Relaxed structures: Ag(111) on TiN(110) (rock salt structure)

The metal film is strained to fit the substrate, and the learned potential PET-MAD placed it. DFT then relaxed the substrate's upper half and the film's two nearest planes, with the rest of the film rigid.

The substrate's slab alone (36 N and 36 Ti atoms), relaxed in r2SCAN+rVV10:
72
Lattice="2.9876 4.2251 0 -11.9505 8.4503 0 0 0 27.8199" pbc="T T F"
N -4.482 4.226 5.5
N -1.494 4.226 5.5
N 1.493 4.226 5.5
N -10.457 8.451 5.5
N -7.469 8.451 5.5
N -4.482 8.451 5.5
Ti -1.494 2.112 5.639
Ti 1.494 2.112 5.639
Ti -7.469 6.337 5.639
Ti -4.482 6.337 5.639
Ti -1.494 6.337 5.639
Ti -7.469 10.562 5.639
N -2.988 2.112 6.949
N 0 2.112 6.949
Ti -2.988 4.225 6.859
Ti -0.001 4.225 6.859
Ti 2.987 4.225 6.859
N -8.963 6.338 6.949
N -5.975 6.338 6.949
N -2.988 6.338 6.949
Ti -8.964 8.45 6.859
Ti -5.976 8.45 6.859
Ti -2.989 8.45 6.859
N -8.963 10.563 6.949
Ti -1.494 2.113 8.447
Ti 1.494 2.113 8.447
N -4.481 4.225 8.447
N -1.494 4.225 8.447
N 1.494 4.225 8.447
Ti -7.469 6.338 8.447
Ti -4.481 6.338 8.447
Ti -1.494 6.338 8.447
N -10.457 8.45 8.447
N -7.469 8.45 8.447
N -4.481 8.45 8.447
Ti -7.469 10.563 8.447
N -2.988 2.112 9.946
N 0 2.112 9.946
N -8.963 6.338 9.946
N -5.975 6.338 9.946
N -2.988 6.338 9.946
N -8.963 10.563 9.946
Ti 0 0 9.973
Ti -5.975 4.225 9.973
Ti -2.987 4.225 9.973
Ti 0 4.225 9.973
Ti -8.963 8.45 9.973
Ti -5.975 8.45 9.973
Ti -1.494 2.112 11.543
Ti 1.493 2.112 11.543
N -4.482 4.225 11.46
N -1.494 4.225 11.46
N 1.494 4.225 11.46
Ti -7.469 6.337 11.543
Ti -4.482 6.337 11.543
Ti -1.494 6.337 11.543
N -10.457 8.45 11.46
N -7.469 8.45 11.46
N -4.482 8.45 11.46
Ti -7.469 10.562 11.543
Ti -2.988 4.224 12.769
Ti 0 4.224 12.769
Ti 2.987 4.224 12.769
Ti -8.963 8.45 12.769
Ti -5.976 8.45 12.769
Ti -2.988 8.45 12.769
N -2.988 2.112 12.902
N 0 2.112 12.902
N -8.963 6.337 12.902
N -5.975 6.337 12.902
N -2.988 6.337 12.902
N -8.963 10.563 12.902

The strained film alone (40 Ag atoms), relaxed in r2SCAN+rVV10:
40
Lattice="2.9876 4.2251 0 -11.9505 8.4503 0 0 0 27.8199" pbc="T T F"
Ag 0.953 1.769 15.26
Ag -1.437 3.459 15.26
Ag 1.252 4.726 15.26
Ag -3.827 5.149 15.26
Ag -1.138 6.417 15.26
Ag -6.217 6.839 15.26
Ag -3.528 8.107 15.26
Ag -8.607 8.529 15.26
Ag -5.918 9.797 15.26
Ag -8.309 11.487 15.26
Ag -0.755 1.887 17.546
Ag 1.934 3.154 17.546
Ag -3.145 3.577 17.546
Ag -0.456 4.844 17.546
Ag -5.535 5.267 17.546
Ag -2.846 6.534 17.546
Ag -7.925 6.957 17.546
Ag -5.236 8.224 17.546
Ag -10.316 8.647 17.546
Ag -7.627 9.914 17.546
Ag -0.075 0.313 19.835
Ag -2.465 2.003 19.835
Ag 0.224 3.27 19.835
Ag -4.855 3.693 19.835
Ag -2.166 4.96 19.835
Ag -7.245 5.383 19.835
Ag -4.556 6.651 19.835
Ag -9.635 7.073 19.835
Ag -6.947 8.341 19.835
Ag -9.337 10.031 19.835
Ag 0.921 1.721 22.188
Ag -1.469 3.411 22.188
Ag 1.22 4.679 22.188
Ag -3.859 5.101 22.188
Ag -1.171 6.369 22.188
Ag -6.249 6.791 22.188
Ag -3.561 8.059 22.188
Ag -8.64 8.481 22.188
Ag -5.951 9.749 22.188
Ag -8.341 11.439 22.188
